Relaxed crystal structures

CaPd2Cu (I4/mmm), relaxed in r2SCAN:
{"group": "I4/mmm", "cell": {"a": 4.218, "c": 7.489}, "sites": [["Ca", "2a", 0, 0, 0], ["Cu", "2b", 0, 0, 0.5], ["Pd", "4d", 0, 0.5, 0.25]]}

MgPd2Ag (Fm-3m), relaxed in r2SCAN:
{"group": "Fm-3m", "cell": {"a": 6.329}, "sites": [["Mg", "4a", 0, 0, 0], ["Ag", "4b", 0.5, 0.5, 0.5], ["Pd", "8c", 0.25, 0.25, 0.25]]}
